Relaxed surfaces of Pt5Cu6 (R-3m)

Miller indices refer to the conventional cell with roughly a = 2.7 Å, c = 69.9 Å. A slab's termination, or an adsorbate's site, needn't be the most stable one. Unless it was free, the lattice is the bulk crystal's, which may come from another functional.

A (0 1 -1 11) slab (24 Cu and 20 Pt atoms), relaxed in RPBE:
44
Lattice="2.7485 0 0 1.3742 25.4157 0 0 0 20.9811" pbc="T T F"
Cu 1.374 0.662 7.1
Pt 2.748 3.01 7.114
Cu 1.374 5.3 7.085
Pt 2.748 7.659 7.132
Cu 2.748 21.44 7.131
Pt 1.374 23.787 7.144
Pt 1.374 14.499 7.2
Cu 2.748 16.8 7.159
Pt 1.374 19.146 7.17
Cu 1.374 9.922 7.275
Cu 2.748 12.143 7.279
Pt 1.374 2.178 9.346
Cu 2.748 4.498 9.316
Pt 1.374 6.814 9.337
Cu 1.374 25.282 9.346
Cu 2.748 9.156 9.413
Cu 1.374 11.338 9.412
Pt 2.748 13.693 9.439
Cu 1.374 16.015 9.398
Pt 2.748 18.321 9.404
Cu 1.374 20.647 9.372
Pt 2.748 22.957 9.377
Pt 2.748 6.001 11.542
Pt 2.748 1.373 11.577
Cu 1.374 3.679 11.583
Cu 1.374 8.356 11.569
Cu 2.748 10.538 11.568
Pt 1.374 12.88 11.644
Pt 1.374 17.516 11.635
Cu 2.748 19.828 11.635
Pt 1.374 22.153 11.605
Cu 2.748 24.463 11.609
Cu 2.748 15.197 11.665
Cu 2.748 7.552 13.702
Cu 1.374 9.772 13.706
Pt 1.374 0.548 13.811
Cu 2.748 2.894 13.822
Pt 1.374 5.196 13.781
Pt 2.748 12.035 13.85
Pt 2.748 21.323 13.838
Cu 1.374 14.394 13.896
Pt 2.748 16.684 13.867
Cu 1.374 19.032 13.881
Cu 1.374 23.67 13.85

A (0 1 -1 11) slab with O added as an adsorbate (48 Cu, 1 O and 40 Pt atoms), relaxed in RPBE with the first 44 atoms held:
89
Lattice="5.4969 0 0 1.3742 25.4157 0 0 0 20.9811" pbc="T T F"
Cu 1.374 0.662 5.85
Cu 4.123 0.662 5.85
Cu 1.374 5.3 5.835
Cu 4.123 5.3 5.835
Pt 2.748 3.01 5.864
Pt 5.497 3.01 5.864
Pt 2.748 7.659 5.882
Pt 5.497 7.659 5.882
Pt 1.374 14.499 5.95
Pt 4.123 14.499 5.95
Cu 2.748 16.8 5.909
Cu 5.497 16.8 5.909
Pt 1.374 19.146 5.92
Pt 4.123 19.146 5.92
Cu 2.748 21.44 5.881
Cu 5.497 21.44 5.881
Pt 1.374 23.787 5.894
Pt 4.123 23.787 5.894
Cu 1.374 9.922 6.025
Cu 4.123 9.922 6.025
Cu 2.748 12.143 6.029
Cu 5.497 12.143 6.029
Pt 1.374 2.178 8.096
Pt 4.123 2.178 8.096
Cu 2.748 4.498 8.066
Cu 5.497 4.498 8.066
Pt 1.374 6.814 8.087
Pt 4.123 6.814 8.087
Cu 1.374 16.015 8.148
Cu 4.123 16.015 8.148
Cu 1.374 20.647 8.122
Cu 4.123 20.647 8.122
Pt 2.748 22.957 8.127
Pt 5.497 22.957 8.127
Cu 1.374 25.282 8.096
Cu 4.123 25.282 8.096
Cu 2.748 9.156 8.163
Cu 5.497 9.156 8.163
Cu 1.374 11.338 8.162
Cu 4.123 11.338 8.162
Pt 2.748 13.693 8.189
Pt 5.497 13.693 8.189
Pt 2.748 18.321 8.154
Pt 5.497 18.321 8.154
Pt 5.498 1.361 10.326
Cu 1.375 3.691 10.334
Cu 4.123 3.691 10.335
Pt 2.749 6.011 10.28
Pt 5.498 6.006 10.332
Cu 1.369 8.37 10.305
Cu 4.133 8.37 10.304
Cu 2.745 10.539 10.314
Cu 5.494 10.546 10.311
Cu 2.752 24.451 10.34
Cu 5.494 24.451 10.34
Pt 2.75 1.392 10.361
Pt 1.375 12.88 10.4
Pt 4.122 12.879 10.401
Cu 2.748 15.192 10.413
Cu 5.495 15.19 10.415
Pt 1.375 17.506 10.391
Pt 4.123 17.507 10.391
Cu 2.748 19.814 10.381
Cu 5.497 19.813 10.381
Pt 1.375 22.136 10.361
Pt 4.123 22.137 10.362
Cu 2.751 7.621 12.391
Cu 5.502 7.587 12.434
Pt 1.369 0.458 12.549
Pt 4.135 0.457 12.548
Cu 5.497 2.84 12.517
Cu 1.363 9.794 12.453
Cu 4.129 9.794 12.452
Pt 1.335 5.212 12.573
Pt 4.165 5.218 12.573
Pt 2.748 12.037 12.604
Pt 5.497 12.044 12.606
Pt 2.749 16.664 12.621
Pt 5.498 16.664 12.621
Cu 1.373 19 12.646
Cu 4.123 19 12.646
Pt 2.75 21.275 12.587
Pt 5.499 21.276 12.587
Cu 1.375 23.604 12.623
Cu 4.123 23.611 12.618
Cu 2.752 2.728 12.72
Cu 1.373 14.387 12.655
Cu 4.12 14.387 12.655
O 2.75 4.373 13.776

A (0 1 -1 11) slab with O added as an adsorbate (48 Cu, 1 O and 40 Pt atoms), relaxed in RPBE with the first 44 atoms held:
89
Lattice="5.4969 0 0 1.3742 25.4157 0 0 0 20.9811" pbc="T T F"
Cu 1.374 0.662 5.85
Cu 4.123 0.662 5.85
Cu 1.374 5.3 5.835
Cu 4.123 5.3 5.835
Pt 2.748 3.01 5.864
Pt 5.497 3.01 5.864
Pt 2.748 7.659 5.882
Pt 5.497 7.659 5.882
Pt 1.374 14.499 5.95
Pt 4.123 14.499 5.95
Cu 2.748 16.8 5.909
Cu 5.497 16.8 5.909
Pt 1.374 19.146 5.92
Pt 4.123 19.146 5.92
Cu 2.748 21.44 5.881
Cu 5.497 21.44 5.881
Pt 1.374 23.787 5.894
Pt 4.123 23.787 5.894
Cu 1.374 9.922 6.025
Cu 4.123 9.922 6.025
Cu 2.748 12.143 6.029
Cu 5.497 12.143 6.029
Pt 1.374 2.178 8.096
Pt 4.123 2.178 8.096
Cu 2.748 4.498 8.066
Cu 5.497 4.498 8.066
Pt 1.374 6.814 8.087
Pt 4.123 6.814 8.087
Cu 1.374 16.015 8.148
Cu 4.123 16.015 8.148
Cu 1.374 20.647 8.122
Cu 4.123 20.647 8.122
Pt 2.748 22.957 8.127
Pt 5.497 22.957 8.127
Cu 1.374 25.282 8.096
Cu 4.123 25.282 8.096
Cu 2.748 9.156 8.163
Cu 5.497 9.156 8.163
Cu 1.374 11.338 8.162
Cu 4.123 11.338 8.162
Pt 2.748 13.693 8.189
Pt 5.497 13.693 8.189
Pt 2.748 18.321 8.154
Pt 5.497 18.321 8.154
Pt 2.75 1.358 10.334
Pt 5.498 1.355 10.331
Cu 1.378 3.666 10.305
Cu 4.12 3.667 10.304
Pt 2.75 6.023 10.318
Pt 5.499 5.995 10.288
Cu 1.372 8.37 10.335
Cu 4.126 8.37 10.337
Cu 2.747 10.548 10.339
Cu 5.493 10.521 10.391
Pt 1.375 12.889 10.385
Pt 4.121 12.89 10.383
Cu 2.745 15.207 10.41
Cu 5.495 15.204 10.41
Pt 1.374 17.521 10.39
Pt 4.123 17.52 10.39
Cu 2.748 19.825 10.38
Cu 5.497 19.826 10.379
Pt 1.374 22.144 10.362
Pt 4.123 22.144 10.363
Cu 2.749 24.449 10.352
Cu 5.497 24.45 10.352
Cu 5.502 7.483 12.416
Pt 1.372 5.082 12.507
Pt 4.135 5.08 12.507
Pt 1.376 0.492 12.557
Pt 4.126 0.496 12.558
Cu 2.749 2.823 12.597
Cu 5.5 2.819 12.598
Cu 2.758 7.389 12.575
Cu 1.315 9.81 12.609
Cu 4.171 9.805 12.614
Pt 2.751 12.127 12.598
Pt 5.495 12.094 12.585
Pt 2.747 16.694 12.617
Pt 5.496 16.687 12.621
Cu 1.367 19.024 12.639
Cu 4.126 19.026 12.637
Pt 2.747 21.299 12.591
Pt 5.499 21.302 12.591
Cu 1.373 23.635 12.617
Cu 4.124 23.634 12.615
Cu 1.363 14.421 12.655
Cu 4.126 14.422 12.655
O 2.737 8.97 13.567

A (0 1 -1 11) slab with O added as an adsorbate (48 Cu, 1 O and 40 Pt atoms), relaxed in RPBE with the first 44 atoms held:
89
Lattice="5.4969 0 0 1.3742 25.4157 0 0 0 20.9811" pbc="T T F"
Cu 1.374 0.662 5.85
Cu 4.123 0.662 5.85
Cu 1.374 5.3 5.835
Cu 4.123 5.3 5.835
Pt 2.748 3.01 5.864
Pt 5.497 3.01 5.864
Pt 2.748 7.659 5.882
Pt 5.497 7.659 5.882
Pt 1.374 14.499 5.95
Pt 4.123 14.499 5.95
Cu 2.748 16.8 5.909
Cu 5.497 16.8 5.909
Pt 1.374 19.146 5.92
Pt 4.123 19.146 5.92
Cu 2.748 21.44 5.881
Cu 5.497 21.44 5.881
Pt 1.374 23.787 5.894
Pt 4.123 23.787 5.894
Cu 1.374 9.922 6.025
Cu 4.123 9.922 6.025
Cu 2.748 12.143 6.029
Cu 5.497 12.143 6.029
Pt 1.374 2.178 8.096
Pt 4.123 2.178 8.096
Cu 2.748 4.498 8.066
Cu 5.497 4.498 8.066
Pt 1.374 6.814 8.087
Pt 4.123 6.814 8.087
Cu 1.374 16.015 8.148
Cu 4.123 16.015 8.148
Cu 1.374 20.647 8.122
Cu 4.123 20.647 8.122
Pt 2.748 22.957 8.127
Pt 5.497 22.957 8.127
Cu 1.374 25.282 8.096
Cu 4.123 25.282 8.096
Cu 2.748 9.156 8.163
Cu 5.497 9.156 8.163
Cu 1.374 11.338 8.162
Cu 4.123 11.338 8.162
Pt 2.748 13.693 8.189
Pt 5.497 13.693 8.189
Pt 2.748 18.321 8.154
Pt 5.497 18.321 8.154
Pt 2.751 1.344 10.328
Pt 5.497 1.345 10.329
Cu 1.376 3.656 10.292
Cu 4.124 3.662 10.306
Pt 2.749 6.014 10.316
Pt 5.502 6.016 10.317
Cu 1.377 8.368 10.315
Cu 2.726 10.532 10.339
Cu 5.515 10.531 10.339
Cu 4.125 8.339 10.355
Pt 1.375 12.89 10.383
Pt 4.123 12.878 10.387
Cu 2.749 15.199 10.415
Cu 5.495 15.196 10.415
Pt 1.374 17.511 10.389
Pt 4.124 17.512 10.389
Cu 2.749 19.817 10.383
Cu 5.497 19.816 10.385
Pt 1.374 22.134 10.36
Pt 4.124 22.133 10.359
Cu 2.75 24.438 10.352
Cu 5.497 24.438 10.355
Cu 4.117 9.821 12.41
Pt 1.378 5.009 12.498
Pt 4.129 5.081 12.501
Pt 1.378 0.478 12.555
Pt 4.125 0.482 12.559
Cu 2.766 2.794 12.594
Cu 5.486 2.792 12.597
Cu 2.79 7.396 12.615
Cu 5.475 7.402 12.622
Pt 2.75 12.1 12.595
Pt 5.491 12.103 12.595
Pt 2.748 16.693 12.621
Pt 5.497 16.686 12.621
Cu 1.37 19.02 12.641
Cu 4.126 19.017 12.643
Pt 2.751 21.293 12.592
Pt 5.496 21.295 12.592
Cu 1.371 23.621 12.614
Cu 4.127 23.623 12.614
Cu 1.358 9.887 12.674
Cu 1.375 14.416 12.658
Cu 4.117 14.417 12.659
O 1.392 8.252 13.584
